Relaxed structures: amorphous SiO2/HfO2 with an oxide layer of 75% Mg and 25% Hg

Each slab has the added oxide between SiO2 below and HfO2 above. Learned potentials melted, quenched and relaxed it. DFT then relaxed only its middle, for up to 12 steps.

A slab (Hf24Hg2Mg6O104Si24), relaxed in r2SCAN:
160
Lattice="10.5 0 0 0 10.5 0 0 0 28" pbc="T T F"
O 0.666 5.363 5.001
O 9.705 2.914 5.082
O 4.953 0.424 5.441
O 2.442 7.147 5.37
O 10.183 0.298 5.51
O 7.594 1.298 5.521
O 0.193 8.203 5.607
O 2.316 9.972 5.607
Si 10.303 4.247 5.816
O 4.221 5.457 5.849
Si 0.956 6.766 5.824
Si 9.18 1.547 5.859
O 5.508 2.968 5.976
Si 6.073 1.426 6.123
O 6.653 5.391 6.114
O 4.506 8.368 6.069
Si 0.749 9.684 6.073
Si 3.874 9.891 6.144
O 9.153 5.271 6.275
Si 3.725 6.947 6.306
Si 5.353 4.503 6.493
O 0.578 3.699 7.137
Si 7.882 5.614 7.119
O 0.909 6.389 7.423
O 9.308 1.839 7.458
O 6.154 0.969 7.689
O 0.769 9.697 7.706
O 3.804 10.355 7.708
O 7.91 7.113 7.77
O 3.369 6.848 7.902
O 5.13 4.514 8.114
Si 10.492 2.656 8.233
O 7.689 4.542 8.341
O 1.204 1.643 8.611
Si 2.011 6.292 8.609
Si 4.909 0.551 8.658
O 4.208 2.135 8.994
O 2.712 4.619 8.953
Si 0.961 0.09 9.069
Si 4.098 3.76 9.13
Si 8.018 7.192 9.401
O 10.001 3.528 9.48
Si 6.776 4.753 9.764
O 9.262 6.223 9.839
O 6.668 6.383 9.942
O 8.104 8.693 9.889
O 10.101 10.423 9.891
O 2.207 10.212 10.038
O 1.568 6.664 10.083
O 4.861 10.269 10.059
O 5.309 4.107 10.362
Si 9.454 4.704 10.442
O 7.651 0.779 10.557
Si 8.669 10.076 10.598
O 7.912 4.235 10.866
Si 3.505 10.35 11.011
O 0.121 4.896 11.544
Si 1.527 5.748 11.489
O 2.83 4.886 11.747
O 3.585 1.179 11.929
O 3.402 9.094 12.064
O 9.042 9.6 12.131
Mg 7.09 1.651 12.176
Mg 4.558 4.237 12.249
Hg 4.507 7.348 12.408
O 1.387 6.949 12.595
O 6.029 0.048 13.044
O 5.676 2.837 13.195
O 8.539 1.44 13.403
O 5.12 5.647 13.476
Si 9.105 10.482 13.497
Mg 1.924 9.108 13.553
Hf 4.418 1.192 13.794
O 0.209 10.461 13.903
Si 1.443 6.682 14.234
O 8.444 4.133 14.444
O 5.821 8.282 14.422
Si 6.466 9.74 14.409
O 2.593 0.28 14.483
O 1.272 5.135 14.576
O 2.863 7.428 14.576
O 8.139 9.611 14.619
O 0.313 7.755 14.7
Hf 6.594 4.06 14.846
O 1.011 2.453 14.916
Si 1.117 0.848 15.017
O 4.066 2.49 15.284
O 5.628 0.258 15.42
Hf 4.756 6.799 15.445
Hf 10.144 4.115 15.533
Mg 2.561 3.786 15.615
O 6.421 5.748 15.811
Hf 9.428 7.76 16.204
O 3.749 5.238 16.339
O 0.644 0.217 16.425
O 9.499 5.888 16.356
O 6.652 2.963 16.541
Hf 4.977 1.584 16.982
O 9.45 2.964 16.992
O 1.221 4.141 17.026
O 4.699 7.912 17.063
O 7.716 8.345 17.375
O 0.157 8.275 17.578
O 3.867 0.189 17.947
O 4.008 2.935 18.051
Hf 7.907 2.638 18.197
O 6.476 1.118 18.321
Hf 3.639 5.013 18.324
Hg 6.746 6.616 18.276
O 8.96 0.935 18.4
Hf 0.304 10.327 18.354
Hf 0.459 3.284 18.637
Hf 3.853 8.716 18.635
O 2.813 6.851 18.673
Hf 7.478 9.867 18.75
O 1.329 1.51 18.778
O 5.559 5.09 19.025
Mg 1.02 7.449 19.149
Mg 3.238 1.613 19.309
O 9.091 3.905 19.313
O 1.932 9.34 19.296
O 2.075 4.215 19.414
O 5.667 9.197 19.377
O 9.254 9.302 19.422
O 0.351 2.756 20.983
O 3.854 2.754 20.978
O 7.353 2.758 20.978
O 0.36 8.007 20.965
O 3.854 8.005 20.976
O 7.353 8.008 20.969
O 0.357 0.037 21.162
O 3.858 0.033 21.175
O 7.355 0.035 21.169
O 0.359 5.282 21.168
O 3.857 5.281 21.168
O 7.357 5.285 21.166
Hf 9.107 9.422 21.448
Hf 2.107 4.166 21.462
Hf 5.607 4.168 21.457
Hf 9.106 4.17 21.463
Hf 2.106 9.419 21.454
Hf 5.607 9.419 21.459
Hf 0.356 1.501 22.563
Hf 3.857 1.505 22.564
Hf 7.357 1.506 22.562
Hf 0.359 6.759 22.551
Hf 3.858 6.752 22.559
Hf 7.358 6.757 22.554
O 2.106 2.798 22.938
O 5.604 2.799 22.933
O 9.1 2.802 22.94
O 5.61 8.048 22.931
O 2.101 8.05 22.929
O 9.108 8.053 22.919
O 2.103 0.356 22.982
O 5.609 0.356 22.99
O 9.109 0.358 22.979
O 2.109 5.608 22.984
O 5.608 5.606 22.982
O 9.108 5.613 22.982

A slab (Hf24Hg2Mg6O104Si24), relaxed in r2SCAN:
160
Lattice="10.5 0 0 0 10.5 0 0 0 29" pbc="T T F"
O 9.567 7.525 5.447
O 6.724 8.22 5.426
O 1.742 6.793 5.903
O 4.538 7.1 5.947
Si 8.147 7.855 6.215
Si 0.199 6.823 6.425
Si 5.357 8.448 6.364
O 7.968 3.675 6.596
O 10.166 5.298 6.675
Si 3.17 6.574 6.675
O 4.016 9.436 6.706
O 6.979 1.038 6.888
O 5.403 3.307 6.876
O 3.407 5.007 6.927
O 8.493 9.266 6.997
O 7.877 6.436 7.06
Si 6.842 2.643 7.224
Si 8.683 5.002 7.281
O 6.141 8.973 7.721
Si 7.304 10.127 7.709
Si 4.506 4.257 7.842
O 0.11 7.643 7.827
O 3.148 7.397 8.08
Si 3.329 9.028 8.155
O 1.824 9.548 8.404
O 6.963 2.756 8.834
O 5.345 5.358 8.756
O 3.683 3.305 8.854
O 8.854 4.557 8.855
Si 0.592 8.653 8.991
O 7.638 0.006 9.235
O 9.391 1.949 9.481
O 4.172 9.455 9.47
O 10.077 9.801 9.475
Si 8.349 3.2 9.598
Si 9.026 0.413 9.947
O 1.945 1.651 10.134
Si 5.935 6.034 10.181
O 5.708 7.629 10.168
O 1.074 7.766 10.246
Si 2.9 2.958 10.25
O 7.565 6.072 10.394
O 1.903 4.258 10.508
Si 4.66 8.657 10.763
O 9.953 5.33 11.031
O 7.946 3.271 11.171
Hg 5.876 2.997 11.393
O 3.453 7.793 11.422
Hg 1.829 0.208 11.504
O 8.837 0.36 11.541
O 3.907 2.665 11.493
O 5.277 5.361 11.469
Si 0.897 4.888 11.58
Si 8.671 6.238 11.563
Si 1.861 7.726 11.659
O 5.169 9.765 11.819
O 9.133 7.624 12.154
O 1.614 6.224 12.283
O 1.428 8.964 12.616
Mg 9.13 3.541 12.876
O 0.618 3.948 12.876
O 8.128 5.326 12.859
Si 8.448 0.359 13.107
Mg 5.057 6.072 13.289
Si 5.615 9.413 13.365
O 7.109 10.076 13.526
O 8.353 1.882 13.623
O 5.598 7.867 13.602
O 9.682 10.139 13.917
O 2.153 0.898 13.986
Mg 9.685 8.041 13.965
Mg 1.897 4.97 14.06
O 3.769 4.987 14.281
O 4.611 10.248 14.364
Si 7.874 5.496 14.489
O 6.305 5.224 14.701
Si 3.529 0.811 14.922
O 8.797 4.221 15.016
O 0.867 6.255 15.03
Hf 0.749 0.098 15.129
O 8.605 6.795 15.09
O 4.194 2.229 15.181
Mg 8.098 2.42 15.447
O 0.472 8.685 15.631
Hf 4.778 4.08 15.72
O 10.187 1.645 15.956
Si 1.373 7.373 16.069
O 2.905 7.811 16.131
O 2.706 0.134 16.236
Mg 9.864 5.547 16.259
O 6.544 3.049 16.41
O 3.145 4.18 16.896
O 0.466 4.096 17.016
Si 10.359 2.651 17.221
O 0.924 6.713 17.512
O 5.229 7.881 17.571
Hf 3.496 9.017 17.578
O 5.432 5.098 17.651
O 8.481 5.446 17.716
O 8.213 10.344 17.682
O 5.082 10.472 17.809
O 8.912 2.623 17.985
Hf 7.093 4.014 18.071
Hf 6.669 9.201 18.147
O 0.971 2.092 18.252
O 1.609 9.346 18.409
Hf 2.203 3.933 18.458
O 3.27 2.287 19.113
Hf 5.061 6.435 19.112
O 3.319 7.609 19.147
O 6.682 2.341 19.243
Hf 8.415 1.023 19.253
O 6.963 7.63 19.333
Hf 1.639 0.578 19.36
Hf 4.95 1.267 19.382
Hf 8.692 6.476 19.423
Hf 1.257 7.213 19.436
O 9.964 7.972 19.541
O 3.286 5.103 19.712
O 6.851 5.132 19.842
O 0.017 5.377 19.793
O 6.754 10.352 19.835
O 10.218 0.265 19.852
O 3.482 10.339 19.886
O 1.563 1.115 21.468
O 5.075 1.116 21.465
O 8.568 1.122 21.465
O 1.572 6.364 21.46
O 5.067 6.367 21.463
O 8.567 6.37 21.46
O 1.569 3.835 21.656
O 5.068 3.837 21.653
O 8.568 3.842 21.66
O 1.566 9.087 21.657
O 5.067 9.089 21.662
O 8.567 9.092 21.656
Hf 3.318 4.953 21.943
Hf 6.817 4.956 21.943
Hf 10.319 4.954 21.943
Hf 3.317 10.201 21.948
Hf 10.317 10.207 21.949
Hf 6.817 10.207 21.95
Hf 5.069 2.37 23.047
Hf 1.566 7.615 23.046
Hf 5.066 7.616 23.049
Hf 8.566 7.62 23.045
Hf 1.567 2.368 23.051
Hf 8.568 2.369 23.052
O 3.32 1.073 23.418
O 6.822 1.075 23.425
O 10.315 1.074 23.426
O 3.318 6.32 23.418
O 6.816 6.324 23.417
O 10.32 6.323 23.414
O 3.318 3.515 23.473
O 6.815 3.518 23.472
O 10.319 3.517 23.475
O 3.314 8.763 23.477
O 6.817 8.765 23.475
O 10.315 8.764 23.473

A slab (Hf24Hg2Mg6O104Si24), relaxed in r2SCAN:
160
Lattice="10.5 0 0 0 10.5 0 0 0 28" pbc="T T F"
O 8.241 4.316 5.07
O 5.349 4.508 5.202
O 0.232 5.026 5.189
O 10.277 2.437 5.591
O 2.716 5.594 5.603
O 0.695 7.567 5.66
Si 9.689 3.949 5.776
O 0.072 10.287 5.838
Si 6.854 4.629 5.885
O 8.18 1.117 6.032
Si 1.188 6.043 6.007
O 2.595 9.152 6.019
Si 3.985 4.705 6.128
O 5.634 1.477 6.252
Si 0.996 9.025 6.326
Si 9.772 1.103 6.39
O 3.477 3.138 6.367
O 6.851 6.189 6.394
O 5.046 8.304 6.831
Si 7.044 1.832 6.947
O 6.988 3.467 7.036
Si 4.295 1.884 7.064
Si 3.743 9.258 7.168
Si 5.669 6.847 7.334
O 3.729 0.395 7.381
O 9.613 4.097 7.403
O 4.532 5.652 7.379
O 0.929 5.877 7.618
O 0.747 9.041 7.937
O 9.845 1.242 8.041
O 7.288 1.22 8.443
O 4.702 2.615 8.448
Si 10.188 5.199 8.441
O 3.22 8.6 8.561
O 8.946 6.193 8.726
O 6.398 7.083 8.759
Si 8.766 0.896 9.183
Si 1.736 8.834 9.218
Si 7.653 6.587 9.641
O 8.681 9.842 9.637
O 0.129 4.463 9.8
Si 4.031 2.917 9.887
O 1.28 7.412 9.94
O 2.45 3.224 9.985
O 1.777 10.05 10.21
O 4.766 4.27 10.405
O 7.297 5.23 10.469
O 9.31 1.594 10.578
Si 1.277 3.986 10.815
O 7.745 7.771 10.753
O 6.428 10.346 10.792
O 4.39 1.633 10.855
O 6.76 2.676 10.916
Si 7.788 9.391 10.921
Si 6.231 4.21 11.07
Si 5.929 1.305 11.333
Si 1.591 6.997 11.468
O 1.805 5.33 11.598
O 0.652 2.906 11.902
Si 10.155 1.544 11.988
O 2.829 7.909 11.99
Mg 2.268 9.969 12.017
O 0.324 7.315 12.447
O 8.338 9.689 12.406
O 0.461 0.232 12.483
O 5.95 4.554 12.646
O 6.01 1.273 12.924
Mg 10.024 9.021 13.149
O 9.119 1.811 13.271
Mg 3.803 7.935 13.64
Hg 8.618 3.662 13.762
Mg 7.303 0.129 13.914
O 3.115 9.883 13.905
Si 6.255 5.387 14.024
O 7.88 5.465 14.226
Mg 0.605 6.466 14.175
O 5.569 6.84 14.202
Mg 5.284 2.398 14.329
O 3.343 1.914 14.477
O 2.567 6.542 14.495
Hg 1.922 3.373 14.564
O 7.376 8.948 14.924
O 10.496 8.185 14.973
Si 2.827 0.434 15.102
O 5.622 4.317 15.112
O 0.476 4.714 15.142
O 6.132 0.946 15.397
O 1.268 0.589 15.549
O 4.056 8.201 15.823
Si 3.084 6.916 15.939
Hf 6.131 8.099 15.985
O 3.624 0.208 16.594
O 3.939 5.815 16.814
Hf 10.402 8.231 16.858
O 1.521 2.828 17.016
O 6.812 2.89 17.012
O 1.834 7.055 17.034
O 9.32 10.025 16.962
O 9.531 2.753 17.055
O 4.319 2.878 17.15
O 9.675 6.27 17.096
O 6.757 6.496 17.11
Hf 5.582 1.149 17.207
Hf 0.198 4.405 17.181
Hf 5.607 4.502 17.222
Hf 0.362 1.026 17.306
O 6.365 9.493 17.549
O 1.209 9.476 17.78
Hf 2.866 2.848 18.527
Hf 8.106 2.825 18.545
Hf 8.217 6.191 18.519
Hf 2.992 9.965 18.499
Hf 8.079 9.986 18.547
O 1.661 4.714 18.609
Hf 2.984 6.222 18.63
O 1.74 1.146 18.803
O 6.947 1.155 18.779
O 6.961 4.595 18.792
O 9.037 8.107 18.891
O 4.225 1.067 19.034
O 9.457 1.084 19.044
O 9.465 4.554 18.987
O 4.249 4.658 19.035
O 3.805 8.107 18.991
O 2.977 2.86 20.685
O 8.226 2.854 20.686
O 2.976 6.355 20.685
O 8.225 6.358 20.685
O 2.975 9.854 20.684
O 8.225 9.857 20.686
O 0.256 2.855 20.882
O 5.505 2.855 20.883
O 0.254 6.351 20.882
O 5.504 6.357 20.881
O 0.252 9.854 20.882
O 5.505 9.856 20.882
Hf 4.393 1.105 21.166
Hf 9.641 1.105 21.168
Hf 4.391 4.606 21.169
Hf 9.641 4.603 21.169
Hf 4.391 8.107 21.168
Hf 9.64 8.102 21.168
Hf 1.729 2.855 22.272
Hf 6.978 2.855 22.272
Hf 1.728 6.352 22.272
Hf 6.977 6.356 22.271
Hf 1.727 9.853 22.269
Hf 6.979 9.855 22.273
O 3.025 1.107 22.637
O 8.275 1.108 22.643
O 3.025 4.608 22.644
O 8.272 4.606 22.64
O 3.026 8.105 22.642
O 8.276 8.105 22.644
O 0.584 1.105 22.695
O 5.833 1.105 22.697
O 0.582 4.603 22.698
O 5.831 4.607 22.696
O 0.584 8.103 22.692
O 5.834 8.108 22.695

A slab (Hf24Hg2Mg6O104Si24), relaxed in r2SCAN:
160
Lattice="10.5 0 0 0 10.5 0 0 0 28" pbc="T T F"
O 6.974 1.133 5.047
O 4.211 0.313 5.228
O 9.504 0.503 5.237
O 8.792 3.213 5.237
O 1.548 0.157 5.271
Si 8.408 1.641 5.636
O 10.424 8.464 5.765
Si 5.689 0.572 5.898
Si 2.854 0.858 5.943
O 9.564 5.928 5.885
Si 0.152 10.073 5.931
O 3.076 2.492 6.018
Si 8.686 4.574 6.182
O 7.142 5.053 6.164
O 6.045 9.573 6.392
Si 9.586 7.378 6.662
O 4.683 4.481 6.781
O 8.088 7.968 6.761
O 5.433 1.809 6.934
Si 4.251 2.934 7.08
Si 5.97 5.375 7.228
O 8.391 1.663 7.271
O 5.741 6.997 7.307
Si 6.633 8.383 7.305
O 2.651 0.529 7.554
O 0.504 2.255 7.609
O 0.215 10.229 7.566
O 9.149 4.119 7.676
Si 9.465 2.589 8.072
Si 1.196 0.878 8.187
O 10.138 7.206 8.196
O 3.826 2.789 8.62
O 6.43 4.784 8.663
O 6.766 9.087 8.747
O 9.247 2.257 9.648
Si 9.954 6.786 9.734
O 1.351 0.627 9.787
O 8.9 5.532 9.787
Mg 5.61 7.759 9.793
Si 7.327 5.162 9.993
Si 3.361 3.232 10.129
O 0.909 6.308 10.231
O 1.876 3.912 10.275
Hg 8.232 9.551 10.449
O 4.1 6.886 10.485
O 7.226 3.686 10.675
O 9.524 7.986 10.727
O 4.428 4.24 10.806
O 6.758 6.427 10.775
Si 8.244 2.477 10.893
O 3.275 1.876 11.013
Si 2.344 0.567 11.087
O 7.48 1.044 11.258
Si 1.359 5.144 11.255
O 5.926 8.927 11.284
O 3.355 9.798 11.257
Si 4.108 5.698 11.504
Si 4.723 9.585 12.112
O 2.635 5.537 12.189
O 8.961 2.854 12.276
O 0.162 4.846 12.279
O 1.409 0.491 12.42
O 5.253 0.541 12.622
Mg 6.518 7.479 12.554
Si 6.856 0.658 12.833
O 5.153 5.852 12.812
Hg 9.442 6.241 13.017
O 4.71 8.613 13.436
O 7.609 9.882 13.369
Si 8.103 3.145 13.622
O 7.114 4.426 13.728
O 7.098 1.919 13.803
O 7.984 7.304 13.871
Si 1.427 0.31 14.021
Si 5.568 4.896 14.088
O 4.441 3.749 14.269
O 1.659 1.777 14.727
O 9.329 3.228 14.658
O 2.482 9.735 14.657
O 0.065 10.236 14.714
Mg 8.63 9.537 15.008
O 1.177 4.561 15.179
Hf 2.847 3.349 15.331
O 5.706 5.831 15.391
Hf 4.404 9.113 15.357
O 4.889 0.491 15.705
Si 10.14 4.211 15.655
Mg 7.528 6.704 15.687
Mg 10.292 1.342 15.938
O 0.545 7.417 15.944
O 9.224 5.474 16.031
O 8.443 0.78 16.161
O 3.294 7.527 16.25
Mg 1.918 6.082 16.296
O 5.892 8.291 16.436
Hf 1.49 9.06 16.465
O 8.541 8.306 16.678
O 10.354 3.096 16.843
O 3.413 4.879 16.799
O 3.23 2.388 17.002
O 6.884 3.283 17.322
Hf 4.916 6.534 17.283
O 3.215 9.746 17.349
O 0.543 0.149 17.378
Hf 4.337 0.778 17.555
O 7.005 6.322 17.628
Hf 9.8 6.841 17.622
Hf 7.618 1.452 17.738
O 0.899 5.453 17.933
O 6.136 0.07 18.044
O 0.794 8.195 18.323
Hf 7.007 8.683 18.288
Hf 3.532 3.716 18.601
Hf 10.469 3.856 18.72
Hf 7.084 4.593 18.726
O 5.052 5.084 18.794
O 8.999 5.268 18.834
Hf 10.161 9.755 18.915
O 8.374 10.387 18.851
O 5.312 7.781 18.983
O 4.861 2.308 19.06
O 8.759 2.595 19.117
O 1.711 2.867 19.179
O 8.827 7.938 19.159
O 3.436 3.803 20.775
O 6.947 3.801 20.778
O 10.444 3.803 20.778
O 3.44 9.05 20.77
O 6.948 9.05 20.772
O 10.443 9.051 20.771
O 3.438 1.274 20.97
O 6.944 1.273 20.967
O 10.441 1.274 20.972
O 3.442 6.522 20.97
O 6.94 6.521 20.966
O 10.44 6.522 20.971
Hf 1.69 2.389 21.261
Hf 5.191 2.387 21.254
Hf 8.692 2.391 21.259
Hf 1.69 7.637 21.252
Hf 5.192 7.637 21.255
Hf 8.691 7.639 21.253
Hf 3.439 5.051 22.362
Hf 6.941 5.053 22.361
Hf 10.44 5.052 22.364
Hf 3.44 10.298 22.357
Hf 6.943 10.302 22.357
Hf 10.441 10.299 22.358
O 1.692 3.755 22.737
O 5.188 3.756 22.725
O 8.696 3.756 22.736
O 1.693 9.002 22.727
O 5.192 9.005 22.725
O 8.694 9.005 22.728
O 1.69 0.945 22.787
O 5.191 0.946 22.779
O 8.69 0.948 22.786
O 1.689 6.198 22.785
O 5.192 6.199 22.788
O 8.687 6.2 22.784

A slab (Hf24Hg2Mg6O104Si24), relaxed in r2SCAN:
160
Lattice="10.5 0 0 0 10.5 0 0 0 28" pbc="T T F"
O 3.003 5.303 5.029
O 2.218 7.992 5.062
O 0.328 6.162 5.262
O 0.389 10.054 5.299
O 3.007 0.001 5.591
O 3.948 2.685 5.582
Si 1.937 6.441 5.567
O 8.006 0.011 5.72
O 5.602 4.932 5.809
O 9.13 8.247 5.788
Si 1.809 9.397 5.824
Si 4.059 4.326 5.874
O 8.254 5.712 6.026
Si 9.542 6.713 6.14
Si 9.46 9.825 6.083
Si 3.913 1.186 6.301
O 5.473 0.71 6.457
Si 6.841 5.403 6.806
Si 6.946 0.243 6.963
O 2.064 6.485 7.192
O 3.537 4.511 7.355
O 1.465 8.93 7.387
O 6.519 6.773 7.629
O 9.767 10.467 7.573
O 3.166 1.264 7.746
O 10.076 6.903 7.666
O 6.835 9.361 7.833
O 7.665 1.368 7.914
O 7.048 4.171 7.861
Si 1.074 7.456 8.027
Si 9.141 1.09 8.589
Si 6.793 7.977 8.688
O 10.055 2.446 8.825
Si 3.442 4.036 8.88
Si 2.942 0.535 9.215
O 2.052 3.309 9.242
O 4.886 3.271 9.171
Si 6.37 3.909 9.327
O 8.259 7.835 9.337
O 3.497 9.49 9.367
O 1.361 0.736 9.475
O 0.757 7.553 9.594
Si 0.896 2.285 9.765
O 3.519 5.38 9.777
O 5.684 8.122 9.84
O 8.721 0.702 10.102
O 6.106 5.332 10.22
Si 9.642 7.446 10.176
O 7.435 3.134 10.319
O 3.599 1.322 10.471
Si 4.416 8.818 10.533
O 6.119 0.985 10.641
O 9.409 6.011 10.773
Si 4.594 5.706 10.923
Si 7.61 1.515 10.983
O 3.899 7.36 11.247
O 9.74 8.742 11.17
O 0.66 2.424 11.357
Mg 8.101 4.886 11.427
Si 4.769 0.973 11.555
O 4.609 9.821 11.776
O 1.824 8.757 11.987
O 1.741 6.045 12.181
O 4.554 5.042 12.326
Si 2.578 7.386 12.414
Si 0.256 9.085 12.356
O 7.929 1.434 12.504
O 0.101 0.162 12.775
O 4.776 1.955 12.816
Si 0.703 1.727 12.857
O 7.52 4.33 13.079
Mg 5.728 3.742 13.158
O 2.176 1.691 13.502
O 10.332 8.128 13.572
O 10.177 2.442 13.837
Hg 1.955 4.893 13.807
O 3.268 7.477 13.845
Mg 8.862 0.737 14.069
Mg 8.607 3.446 14.355
Hf 3.522 2.295 14.873
O 8.035 6.97 14.946
O 5.082 3.584 14.999
Hg 6.342 8.107 15.061
O 7.912 1.856 15.32
O 1.364 9.446 15.432
O 2.267 3.912 15.547
Hf 10.047 8.117 15.486
O 8.819 9.731 15.494
O 4.964 1.122 15.604
O 4.672 8.998 15.647
Hf 2.865 7.99 15.735
O 1.156 6.769 15.79
O 7.946 4.349 16.015
Hf 6.338 2.501 16.243
Si 7.959 5.917 16.261
O 2.882 1.449 16.857
O 9.352 6.582 16.91
O 3.419 6.526 16.992
Hf 1.371 0.016 17.115
O 10.216 1.199 17.072
O 6.582 6.271 17.073
Hf 1.564 5.24 17.227
O 6.652 0.607 17.316
Hf 4.761 10.363 17.348
Hf 8.506 10.482 17.434
O 10.466 9.056 17.588
O 2.855 9.217 17.614
Mg 4.718 5.128 17.665
O 5.176 3.185 17.82
O 0.106 4.045 17.866
O 2.9 4.292 18.311
O 5.287 8.746 18.356
O 8.14 8.767 18.439
Hf 10.249 2.35 18.749
Hf 3.425 2.426 18.698
Hf 6.625 7.402 18.808
Hf 9.904 7.471 18.753
Mg 3.474 7.636 18.801
O 1.232 6.559 18.882
O 4.57 0.85 19.123
O 8.66 1.162 19.128
O 1.471 1.309 19.094
O 4.957 6.269 19.255
O 8.382 6.296 19.282
O 3.164 7.571 20.848
O 6.667 7.574 20.847
O 10.171 7.571 20.845
O 3.164 2.323 20.864
O 6.661 2.324 20.86
O 10.162 2.325 20.861
O 3.167 5.041 21.047
O 6.665 5.044 21.04
O 10.166 5.043 21.045
O 10.167 10.297 21.049
O 3.165 10.296 21.052
O 6.664 10.297 21.055
Hf 1.415 0.912 21.343
Hf 4.915 0.913 21.348
Hf 8.416 0.913 21.344
Hf 1.417 6.158 21.327
Hf 4.916 6.16 21.326
Hf 8.416 6.161 21.325
Hf 3.166 3.576 22.446
Hf 6.665 3.579 22.441
Hf 10.164 3.577 22.443
Hf 3.165 8.819 22.435
Hf 6.666 8.821 22.437
Hf 10.167 8.82 22.433
O 1.411 2.278 22.818
O 4.917 2.281 22.821
O 8.413 2.283 22.817
O 1.415 7.522 22.803
O 4.919 7.528 22.799
O 8.418 7.528 22.799
O 1.416 4.721 22.861
O 4.917 4.725 22.861
O 8.412 4.727 22.859
O 1.415 9.965 22.865
O 4.912 9.968 22.87
O 8.418 9.969 22.865

A slab (Hf24Hg2Mg6O104Si24), relaxed in r2SCAN:
160
Lattice="10.5 0 0 0 10.5 0 0 0 28" pbc="T T F"
O 2.867 2.865 5.321
O 5.545 3.432 5.287
O 0.218 3.483 5.283
O 0.972 0.906 5.419
O 7.656 1.917 5.356
O 0.403 8.743 5.476
O 8.999 10.304 5.476
O 10.279 6.094 5.593
O 8.203 4.44 5.692
Si 1.363 2.436 5.81
Si 7.058 3.302 5.904
Si 9.795 4.607 6.043
O 2.228 7.192 6.006
Si 0.024 10.211 5.997
Si 7.805 0.562 6.221
Si 4.264 2.882 6.167
Si 0.621 7.326 6.216
O 6.435 10.212 6.217
O 4.045 9.175 6.466
O 4.459 1.349 6.696
Si 3.308 7.849 7.015
Si 5.028 10.358 6.999
O 4.31 6.599 7.304
O 1.403 2.57 7.431
O 4.238 3.925 7.424
O 6.815 3.069 7.475
O 0.079 10.281 7.635
O 10.083 4.404 7.655
O 8.265 0.832 7.766
O 2.075 5.135 7.836
O 0.199 7.421 7.801
Si 3.682 5.298 8.058
Si 1.043 3.939 8.231
O 2.537 8.238 8.403
O 5.268 10.115 8.578
Si 9.358 0.05 8.687
Si 7.176 3.782 8.902
O 7.763 5.31 8.99
Si 1.043 8.008 9.039
O 8.065 9.443 9.091
O 3.947 5.451 9.629
Si 6.583 9.909 9.586
O 8.308 3.018 9.729
O 0.027 9.185 9.711
O 0.995 3.583 9.806
O 5.836 3.709 9.809
O 9.586 0.987 10.041
O 6.841 0.891 10.236
O 0.863 7.147 10.423
Si 7.875 5.983 10.494
O 8.698 7.348 10.515
Si 8.198 1.692 10.616
Si 5.109 4.903 10.623
O 6.236 6.15 10.765
O 5.975 9.002 10.797
Si 10.076 8.102 10.975
Si 0.737 2.801 11.16
O 1.758 1.75 11.666
O 8.462 5.112 11.706
Hg 4.725 10.328 11.871
Mg 5.508 7.475 12.03
O 4.588 4.583 12.051
O 8.209 1.956 12.187
O 10.255 3.435 12.171
O 3.712 8.113 12.357
O 9.998 8.748 12.389
O 4.156 1.376 12.995
Si 9.246 4.481 13.006
Hg 7.362 0.594 13.333
Mg 4.4 3.284 13.369
O 6.346 6.857 13.629
Hf 2.231 1.286 13.653
O 10.422 5.381 13.672
Si 2.927 8.193 13.756
O 2.276 9.713 13.891
O 0.185 1.234 13.966
O 1.536 7.324 13.955
O 8.205 4.083 14.13
O 6.271 9.692 14.133
Mg 0.143 8.912 14.187
O 2.696 3.068 14.422
Mg 6.593 5.104 14.55
Si 0.57 6.297 14.832
O 3.92 7.673 14.93
O 5.164 3.878 15.007
Hf 5.937 8.053 15.142
O 9.925 7.349 15.379
Si 0.246 0.957 15.534
O 10.026 10.023 15.8
O 1.845 1.023 15.908
O 1.436 5.618 16.017
Hf 3.591 3.637 16.208
O 6.688 6.293 16.185
O 10.009 1.935 16.607
O 7.551 8.849 16.592
O 7.394 1.75 16.696
O 4.915 9.128 16.717
O 4.379 1.813 16.763
O 2.196 8.859 16.806
O 4.117 5.417 16.916
Mg 8.589 3.428 17.03
O 9.46 5.215 16.972
Hf 8.504 6.963 16.982
Mg 3.2 7.14 16.988
Hf 3.392 10.488 17.119
Hf 8.412 0.155 17.162
O 1.864 3.503 17.7
O 6.957 3.858 18.01
Hf 0.707 5.186 18.018
Hf 5.9 2.029 18.198
Hf 5.698 5.442 18.203
Hf 0.755 1.918 18.345
Hf 0.901 8.768 18.332
O 1.715 6.911 18.412
Hf 6.044 8.798 18.365
O 1.907 0.236 18.511
O 7.131 7.039 18.542
O 9.736 7.584 18.462
O 7.065 0.096 18.601
O 9.849 0.155 18.622
O 9.955 3.51 18.748
O 4.598 3.608 18.73
O 4.569 7.28 18.702
O 4.559 0.128 18.755
O 0.484 1.907 20.361
O 5.733 1.907 20.359
O 0.486 5.408 20.362
O 5.736 5.409 20.362
O 0.485 8.907 20.361
O 5.736 8.907 20.362
O 3.207 1.905 20.556
O 8.457 1.905 20.555
O 3.206 5.404 20.556
O 8.458 5.404 20.557
O 3.208 8.903 20.557
O 8.457 8.904 20.557
Hf 4.32 0.154 20.844
Hf 9.571 0.154 20.844
Hf 4.321 3.654 20.844
Hf 9.572 3.654 20.845
Hf 4.322 7.154 20.846
Hf 9.571 7.155 20.845
Hf 1.735 1.903 21.945
Hf 6.984 1.903 21.945
Hf 1.735 5.402 21.947
Hf 6.986 5.402 21.946
Hf 1.736 8.901 21.946
Hf 6.985 8.902 21.945
O 0.439 0.156 22.318
O 5.689 0.158 22.318
O 0.439 3.656 22.319
O 5.69 3.657 22.317
O 0.439 7.158 22.321
O 5.689 7.157 22.32
O 2.881 0.152 22.367
O 8.131 0.152 22.367
O 2.881 3.653 22.37
O 8.131 3.652 22.369
O 2.88 7.15 22.369
O 8.13 7.152 22.369
